Relaxed structures: amorphous Fe72B14Co14

A learned potential made each cell by melting and quenching, and DFT then relaxed it at 0 K.

A cell of the glass, with its volume free (14 B, 14 Co and 72 Fe atoms), relaxed in r2SCAN:
100
Lattice="10.3004 0 0 0 10.3004 0 0 0 10.3004" pbc="T T T"
B 7.134 5.292 0.041
Fe 8.899 4.177 0.078
Fe 9.748 1.872 0.291
Fe 4.607 8.068 0.263
Fe 5.646 10.292 0.488
Fe 7.258 1.974 0.558
Fe 4.967 4.998 0.616
Fe 2.75 5.998 0.676
Fe 3.17 0.478 0.838
Fe 0.565 7.244 0.816
B 7.01 8.3 0.767
B 3.058 2.627 0.887
Fe 0.959 4.23 0.868
Fe 0.631 9.912 1.039
Fe 8.062 10.222 1.179
Fe 7.061 4.066 1.633
Fe 2.545 8.363 1.71
Fe 1.271 1.989 1.761
Fe 5.122 2.251 1.814
Fe 6.824 6.457 1.829
Fe 8.879 8.237 1.799
Co 3.161 4.188 2.129
Fe 9.352 5.779 2.144
B 6.392 0.614 2.303
Fe 9.348 3.336 2.323
Fe 4.318 6.694 2.352
Co 6.33 8.716 2.536
Fe 4.367 9.896 2.658
Fe 9.726 0.757 2.788
Fe 1.674 6.066 2.854
Fe 3.189 1.927 3.075
Co 1.811 10.155 3.077
Co 7.3 2.271 3.159
Co 5.301 4.308 3.258
Fe 0.429 8.157 3.298
Fe 1.265 3.639 3.615
Fe 7.697 10.146 3.78
Fe 7.574 4.789 3.893
Fe 8.372 7.321 3.884
Fe 5.377 1.401 4.08
Fe 5.958 6.902 4.11
Fe 3.243 8 4.17
Fe 9.18 2.387 4.522
Fe 9.865 5.321 4.483
Fe 3.61 5.599 4.451
B 1.356 6.883 4.747
Fe 1.259 1.512 4.778
Fe 3.343 0.223 4.869
Fe 5.446 9.305 4.893
Fe 9.673 10.002 5.116
Fe 3.506 2.852 5.282
B 5.57 5.29 5.294
Fe 5.989 3.292 5.418
Co 1.557 9.086 5.357
Co 1.685 4.951 5.537
B 0.211 3.498 5.652
Co 9.921 7.571 5.744
Fe 7.577 8.546 5.731
Fe 7.389 1.129 5.94
Fe 7.671 6.091 5.98
Fe 8.401 3.703 6.377
Fe 5.092 7.086 6.401
Fe 4.946 1.034 6.453
Fe 2.231 7.012 6.585
Fe 10.009 1.647 6.707
Fe 3.751 4.895 6.836
Fe 3.615 8.951 6.861
Fe 10.14 5.415 6.976
Fe 2.417 0.789 7.104
Fe 1.794 3.129 7.065
Fe 6.038 9.45 7.177
B 6.537 2.686 7.3
Fe 6.084 4.826 7.277
Fe 0.594 9.04 7.409
B 6.797 7.493 7.579
Fe 8.507 10.045 7.572
B 1.831 5.202 7.73
Fe 4.278 2.763 7.755
Co 8.801 7.506 7.804
Fe 8.41 2.357 8.445
Co 8.261 5.179 8.364
B 5.114 8.098 8.394
Fe 6.411 1.091 8.609
Fe 3.539 6.596 8.614
Co 0.147 0.739 8.736
Fe 0.21 3.679 8.708
Fe 0.921 6.861 8.742
Fe 4.246 0.071 8.81
B 4.667 4.654 8.81
Co 6.001 6.386 9.122
Co 6.989 8.841 9.232
Fe 6.476 3.638 9.295
Fe 2.018 9.421 9.33
Fe 2.067 1.825 9.448
Fe 2.753 4.216 9.363
B 8.322 0.499 9.521
Fe 9.578 8.94 9.614
Co 4.618 2.311 9.934
B 2.42 7.638 10.028
Fe 8.408 6.863 10.115

A cell of the glass, with its volume free (14 B, 14 Co and 72 Fe atoms), relaxed in r2SCAN:
100
Lattice="10.3188 0 0 0 10.3188 0 0 0 10.3188" pbc="T T T"
Fe 9.217 0.302 0.07
Fe 2.932 5.375 0.311
B 9.324 7.092 0.302
Fe 6.254 4.772 0.414
Fe 4.089 0.001 0.53
Fe 2.823 7.797 0.518
Fe 7.873 2.621 0.606
Fe 4.645 2.949 0.714
Fe 8.995 5.051 0.988
Fe 0.855 4.177 1.313
Fe 2.72 1.663 1.515
Fe 7.372 7.014 1.54
Fe 4.838 6.764 1.576
Fe 6.5 9.351 1.63
Fe 0.19 1.577 1.692
B 2.862 3.731 1.74
Fe 0.643 6.953 1.689
B 4.407 8.734 1.703
Fe 9.243 8.862 1.653
Fe 1.37 9.67 1.74
Fe 7.997 0.909 2.235
Fe 5.573 1.413 2.194
Fe 4.625 4.598 2.464
Fe 6.742 3.514 2.719
Co 9.079 3.101 2.777
B 8.133 5.147 2.786
Co 2.46 5.545 2.791
Fe 2.917 7.899 3.029
Co 3.818 10.235 3.022
B 1.85 0.932 3.279
B 0.119 8.618 3.3
Fe 10.268 5.052 3.411
Fe 8.941 7.039 3.392
Fe 3.739 2.668 3.526
Fe 1.363 3.053 3.476
Fe 5.606 8.239 3.476
B 6.266 0.052 3.557
B 4.296 6.374 3.604
Fe 9.963 0.5 3.71
Fe 6.365 5.819 3.668
Fe 7.995 9.3 3.843
Co 1.657 9.483 4.283
Co 0.902 7.015 4.422
Fe 7.472 1.854 4.459
B 1.714 5.049 4.609
Fe 5.151 1.31 4.793
Co 3.689 4.777 4.811
Fe 8.291 4.891 4.815
Fe 9.711 2.82 5.042
Co 2.866 1.078 5.173
Fe 5.827 3.803 5.236
Fe 3.828 9.115 5.17
B 9.514 6.621 5.441
Fe 5.146 7.042 5.424
Fe 7.6 7.355 5.39
Fe 9.876 8.796 5.421
Co 6.093 9.603 5.539
Fe 0.699 0.945 5.842
Fe 1.999 3.253 5.821
Fe 2.679 6.793 5.838
Fe 0.254 4.936 6.084
B 6.661 5.586 6.052
B 7.91 9.206 6.067
Fe 8.641 0.76 6.26
Fe 7.932 3.38 6.642
Co 4.174 2.881 6.715
Fe 1.87 9.157 6.773
Fe 6.259 1.687 6.937
Fe 4.158 0.352 7
Fe 4.412 5.532 6.998
Fe 8.592 5.867 7.236
Fe 0.511 7.051 7.238
Fe 10.2 2.84 7.449
Fe 4.386 8.254 7.489
Fe 6.552 7.247 7.605
Fe 8.968 8.653 7.66
Fe 2.099 1.692 7.787
Co 2.041 4.604 7.816
Fe 6.711 9.724 7.871
Co 6.372 4.802 7.958
Fe 0.088 0.202 8.146
Fe 8.272 1.52 8.545
Fe 2.576 6.877 8.492
B 4.848 9.968 8.843
Fe 4.18 4.055 8.866
B 9.455 7.06 8.854
Fe 2.798 9.48 8.94
Co 6.312 2.807 9.008
Fe 8.432 4.073 9.023
Fe 4.155 1.589 9.079
Fe 0.347 5.365 9.388
Fe 4.881 6.297 9.361
Co 7.689 6.305 9.527
Fe 0.498 8.445 9.702
Fe 10.203 2.588 9.822
Fe 7.948 8.633 9.839
Fe 2.197 3.154 9.909
Co 1.538 0.712 10.021
Fe 5.44 8.428 9.988
Fe 6.397 0.685 10.08

A cell of the glass, with its volume free (14 B, 14 Co and 72 Fe atoms), relaxed in r2SCAN:
100
Lattice="10.3026 0 0 0 10.3026 0 0 0 10.3026" pbc="T T T"
B 5.559 7.03 0.132
Fe 2.685 6.519 0.173
Fe 8.933 1.507 0.35
Fe 4.068 0.446 0.592
Fe 3.046 3.435 0.609
Fe 6.382 1.37 0.723
Fe 7.609 7.642 0.717
Fe 1.594 1.326 0.759
Co 0.263 7.537 0.774
Fe 2.288 9.048 0.8
Fe 10.232 3.317 0.858
Fe 7.697 3.764 1.222
Fe 4.497 5.421 1.405
Fe 1.226 5.247 1.483
Fe 10.08 9.843 1.475
Fe 4.691 8.024 1.614
Fe 8.973 5.849 1.792
B 5.534 9.883 1.806
Fe 7.61 9.943 1.907
B 1.531 3.231 2.233
Co 5.552 3.377 2.16
B 1.814 0.1 2.354
Co 6.498 6.224 2.37
Fe 2.67 7.058 2.565
Fe 3.06 1.881 2.651
Fe 8.018 1.948 2.681
Fe 0.338 1.606 2.837
Fe 8.712 7.97 2.869
Fe 3.642 9.562 3.01
Fe 9.964 4.051 3.077
Fe 3.069 4.397 3.13
Co 0.922 8.674 3.129
Co 5.568 1.026 3.195
Co 7.667 4.363 3.638
Fe 6.273 8.909 3.633
B 4.466 2.927 3.795
B 9.063 5.963 3.767
Fe 9.348 10.227 3.832
Fe 0.981 5.983 3.909
Fe 5.36 4.881 4.16
Fe 4.646 7.206 4.178
B 7.441 0.775 4.35
Fe 1.836 0.274 4.43
Fe 1.314 3.017 4.579
Fe 7.254 6.604 4.646
Fe 8.964 2.559 4.73
Co 3.825 1.353 4.861
Fe 6.285 2.62 4.868
Fe 9.746 7.563 4.902
Co 2.277 7.999 4.855
Fe 3.03 5.812 5.302
B 0.56 9.173 5.284
Fe 9.697 4.955 5.412
Fe 8.05 9.195 5.392
Fe 4.107 9.396 5.393
Fe 6.093 0.249 5.848
Fe 10.242 0.823 5.811
Fe 3.914 3.569 5.788
Fe 6.02 8.061 6.152
Fe 7.596 4.362 6.359
Fe 7.75 1.725 6.594
Fe 2.132 1.848 6.612
Fe 1.644 4.307 6.573
Fe 5.238 5.64 6.566
Fe 0.933 6.978 6.636
Fe 8.28 7.001 6.773
Fe 2.041 9.578 6.823
Co 4.412 1.366 7.046
Fe 9.989 2.933 6.959
Fe 3.744 7.594 7.013
Fe 9.863 9.168 7.269
Fe 5.688 3.189 7.511
B 0.766 0.685 7.687
Fe 9.889 5.211 7.74
Fe 7.48 9.383 7.762
Fe 4.969 9.645 7.999
Fe 2.581 5.843 8.092
B 6.449 4.968 8.231
Fe 3.381 3.366 8.343
Fe 9.155 1.127 8.359
B 8.012 5.699 8.442
Fe 6.386 7.255 8.473
Co 6.628 1.16 8.665
Co 2.836 0.494 8.838
Fe 7.886 3.423 8.842
Fe 1.724 8.11 8.753
Fe 9.342 7.456 8.908
Fe 1.209 2.192 8.953
B 4.65 1.653 9.09
B 9.867 3.296 9.093
Fe 4.661 5.526 9.13
B 0.804 6.352 9.307
Co 1.361 4.419 9.407
Co 4 8.106 9.437
Fe 0.546 9.993 9.487
Fe 8.472 9.558 9.844
Fe 5.514 3.408 9.97
Fe 9.423 5.27 10.002
Fe 6.926 5.499 10.22
Co 6.075 9.246 10.159

A cell of the glass, with its volume free (14 B, 14 Co and 72 Fe atoms), relaxed in r2SCAN:
100
Lattice="10.2962 0 0 0 10.2962 0 0 0 10.2962" pbc="T T T"
Co 9.349 9.485 0.226
Fe 1.355 9.699 0.217
Fe 3.791 10.105 0.213
Fe 1.848 3.56 0.305
Fe 0.409 7.42 0.276
Fe 5.155 7.578 0.369
Fe 0.022 4.968 0.533
Fe 4.107 2.423 0.58
Fe 6.234 5.342 0.578
Fe 8.222 6.897 0.573
Fe 3.891 4.98 0.718
Fe 6.656 2.849 1.081
Co 2.856 7.826 1.149
Co 5.831 0.436 1.379
Fe 9.33 2.612 1.695
Fe 1.79 1.721 1.818
Fe 8.374 4.736 1.794
Fe 1.987 5.854 1.936
B 2.404 9.959 1.915
Co 0.022 0.288 2.107
B 2.908 3.559 2.18
Fe 6.518 8.566 2.21
Fe 8.955 8.58 2.381
B 6.487 4.892 2.532
Fe 9.945 6.365 2.501
Fe 4.179 9.073 2.508
Fe 7.895 0.652 2.559
Fe 4.966 3.627 2.642
Fe 4.838 6.414 2.556
Fe 3.944 1.31 2.759
Fe 1.083 8.329 2.818
Fe 0.744 4.015 2.852
B 6.094 1.813 3.036
Fe 7.516 6.602 3.108
Fe 7.549 3.254 3.502
Co 5.637 0.028 3.946
Fe 1.951 0.077 3.911
Fe 10.062 1.998 3.9
Fe 3.355 4.892 3.906
Fe 3.093 7.44 3.954
Fe 2.457 2.66 4.171
Co 1.167 5.988 4.326
Fe 7.626 9.021 4.433
Fe 6 5.192 4.487
Fe 5.582 7.891 4.5
B 3.894 9.267 4.517
Fe 9.89 9.967 4.51
Fe 8.985 4.963 4.581
Fe 9.439 7.428 4.659
Fe 5.144 2.614 4.831
Fe 7.442 1.375 4.936
B 4.406 6.311 5.092
B 7.333 6.818 5.123
B 8.737 2.986 5.335
B 1.163 1.469 5.419
Fe 3.622 0.697 5.494
Fe 1.451 8.302 5.452
Fe 0.545 3.514 5.573
B 2.263 4.479 5.635
B 8.152 10.125 6.08
Fe 6.886 3.826 6.153
Co 2.796 6.395 6.298
Fe 4.237 4.467 6.396
Fe 0.286 6.108 6.437
Fe 4.127 8.312 6.42
Fe 6.005 0.108 6.499
Fe 9.487 1.352 6.481
Co 2.694 2.565 6.634
Fe 9.658 8.854 6.646
Co 1.609 0.031 6.726
Co 8.287 6.169 6.745
Fe 5.785 6.277 6.722
Fe 7.2 8.276 6.686
Fe 4.973 2.213 7.237
Fe 9.223 3.842 7.203
Fe 1.724 4.76 7.7
Fe 3.904 0.028 7.876
Fe 7.25 2.406 8.04
B 7.539 4.807 8.025
Fe 7.907 0.027 8.15
Fe 0.779 2.602 8.058
Fe 1.103 7.854 8.081
Fe 5.574 8.612 8.437
Fe 0.065 0.051 8.504
B 9.178 1.906 8.524
B 2.114 9.719 8.638
Fe 9.626 5.784 8.72
Fe 4.352 6.067 8.69
Fe 8.801 8.048 8.696
Fe 3.506 3.611 8.78
Co 5.79 4.125 8.768
Co 6.889 6.599 8.878
Co 3.186 8.076 9.119
Fe 2.475 1.401 9.229
Fe 5.675 1.043 9.299
Fe 8.498 3.752 9.704
Co 2.076 5.893 9.672
Fe 0.197 1.732 10.221
Fe 7.036 9.199 10.239
Fe 8.105 1.248 10.272
